Relaxed structures from a DFT study of these cases:
- an inhibitor layer of aniline (bound by aniline → C6H6N* + ½ H2) on bare W(110)
- a full inhibitor layer of aniline (bound by aniline → C6H6N* + ½ H2) on bare W(110)

They can include metastable forms and reference structures, such as a clean host or a free molecule. Learned potentials proposed many of the starting structures, and made any amorphous part.

A slab (C12H12N2W84), relaxed in r2SCAN+rVV10 with the first 42 atoms held:
110
Lattice="12.9382 0 0 -5.9863 11.47 0 0 0 25" pbc="T T F"
W 3.862 0.273 6
W 11.586 0.819 6
W 6.373 1.365 6
W 1.159 1.912 6
W 8.883 2.458 6
W 3.669 3.004 6
W -1.545 3.55 6
W 6.179 4.096 6
W 0.965 4.643 6
W 8.69 5.189 6
W 3.476 5.735 6
W -1.738 6.281 6
W 5.986 6.827 6
W 0.772 7.374 6
W 8.497 7.92 6
W 3.283 8.466 6
W -1.931 9.012 6
W 5.793 9.558 6
W 0.579 10.104 6
W -4.635 10.651 6
W 3.09 11.197 6
W 0 0 8.235
W 7.724 0.546 8.235
W 2.51 1.092 8.235
W 10.235 1.639 8.235
W 5.021 2.185 8.235
W -0.193 2.731 8.235
W 7.531 3.277 8.235
W 2.317 3.823 8.235
W 10.042 4.37 8.235
W 4.828 4.916 8.235
W -0.386 5.462 8.235
W 7.338 6.008 8.235
W 2.124 6.554 8.235
W -3.09 7.101 8.235
W 4.635 7.647 8.235
W -0.579 8.193 8.235
W 7.145 8.739 8.235
W 1.931 9.285 8.235
W -3.283 9.832 8.235
W 4.441 10.378 8.235
W -0.772 10.924 8.235
W 6.38 1.346 10.44
W 8.872 2.477 10.442
W 0.94 4.633 10.444
W 3.862 0.283 10.485
W 11.595 0.823 10.481
W 1.17 1.904 10.509
W 3.68 3.013 10.507
W -1.569 3.539 10.473
W 6.182 4.082 10.461
W 8.692 5.205 10.464
W 3.467 5.729 10.48
W -1.747 6.278 10.465
W 5.968 6.814 10.487
W 0.771 7.388 10.453
W 8.491 7.919 10.47
W 3.294 8.476 10.483
W -1.933 9.011 10.468
W 5.797 9.573 10.501
W 0.582 10.093 10.464
W -4.624 10.66 10.472
W 3.099 11.203 10.479
W 7.502 3.262 12.526
W 7.686 0.523 12.605
W -0.432 5.451 12.573
W 7.384 6.002 12.632
W 2.084 6.589 12.618
W -3.077 7.102 12.643
W -0.572 8.167 12.631
W 7.181 8.694 12.613
W 1.945 9.287 12.629
W -3.248 9.828 12.618
W -0.738 10.867 12.603
W 2.567 1.048 12.717
W 10.165 1.654 12.675
W 5.038 2.142 12.678
W -0.182 2.737 12.749
W 2.224 3.925 12.723
W 10.085 4.4 12.723
W 4.669 7.636 12.668
W 4.456 10.377 12.718
W 4.952 4.882 12.783
W -5.946 11.446 12.766
N 3.785 1.848 14.403
N 9.997 3.083 14.427
C 3.817 3.258 14.648
C 2.663 5.436 14.576
C 4.041 6.056 14.556
C 10.98 2.104 14.692
C 5.501 11.126 14.749
C 10.485 0.73 14.772
C 2.564 3.977 14.828
C 0.357 1.353 14.929
C -0.561 2.476 14.9
H 9.14 2.909 14.943
H 4.088 7.124 14.855
C 5.082 3.874 14.969
C 5.184 5.28 15.014
C 6.888 11.46 14.993
H 4.169 1.27 15.145
H 1.892 6.012 15.103
H 5.195 10.147 15.129
H 9.565 0.552 15.323
H 1.369 1.551 15.261
H 5.915 3.248 15.27
H 6.061 5.772 15.417
H -5.382 10.726 15.421
H -0.352 3.346 15.515
H 1.863 3.612 15.573
